Relaxed crystal structures

CoMoN2 (P63/mmc), no spin, relaxed in r2SCAN:
{"group": "P6_3/mmc", "cell": {"a": 2.848, "c": 10.206}, "sites": [["Co", "2a", 0, 0, 0], ["Mo", "2b", 0, 0, 0.25], ["N", "4f", "1/3", "2/3", 0.1175]]}

MgMo3N4 (R-3m), relaxed in r2SCAN:
{"group": "R-3m", "cell": {"a": 2.879, "c": 32.814}, "sites": [["Mo", "3a", 0, 0, 0], ["Mg", "3b", 0, 0, 0.5], ["Mo", "6c", 0, 0, 0.0862], ["N", "6c", 0, 0, 0.2886], ["N", "6c", 0, 0, 0.2077]]}

MgMo2N3 (R-3m), relaxed in r2SCAN:
{"group": "R-3m", "cell": {"a": 2.908, "c": 24.042}, "sites": [["N", "3a", 0, 0, 0], ["Mg", "3b", 0, 0, 0.5], ["Mo", "6c", 0, 0, 0.2753], ["N", "6c", 0, 0, 0.1109]]}

VMoN2 (P63/mmc), relaxed in r2SCAN:
{"group": "P6_3/mmc", "cell": {"a": 2.847, "c": 10.847}, "sites": [["V", "2a", 0, 0, 0], ["Mo", "2b", 0, 0, 0.25], ["N", "4f", "1/3", "2/3", 0.1239]]}

ScMoN2 (P63/mmc), relaxed in r2SCAN:
{"group": "P6_3/mmc", "cell": {"a": 2.931, "c": 11.37}, "sites": [["Sc", "2a", 0, 0, 0], ["Mo", "2b", 0, 0, 0.25], ["N", "4f", "1/3", "2/3", 0.134]]}

VMoN2 (P63/mmc), relaxed in r2SCAN:
{"group": "P6_3/mmc", "cell": {"a": 2.781, "c": 11.001}, "sites": [["Mo", "2a", 0, 0, 0], ["V", "2b", 0, 0, 0.25], ["N", "4f", "1/3", "2/3", 0.1338]]}

Mo2N (P63/mmc), relaxed in PBEsol:
{"group": "P6_3/mmc", "cell": {"a": 2.842, "c": 10.126}, "sites": [["Mo", "4f", "1/3", "2/3", 0.113], ["N", "2d", "1/3", "2/3", 0.75]]}

Mo2N (P63/mmc), relaxed in PBEsol:
{"group": "P6_3/mmc", "cell": {"a": 2.815, "c": 10.42}, "sites": [["Mo", "4f", "1/3", "2/3", 0.1154], ["N", "2b", 0, 0, 0.25]]}

Mo2N (Pnnm), relaxed in PBEsol:
{"group": "Pnnm", "cell": {"a": 5.127, "b": 4.796, "c": 2.905}, "sites": [["N", "2a", 0, 0, 0], ["Mo", "4g", 0.3267, 0.2376, 0]]}
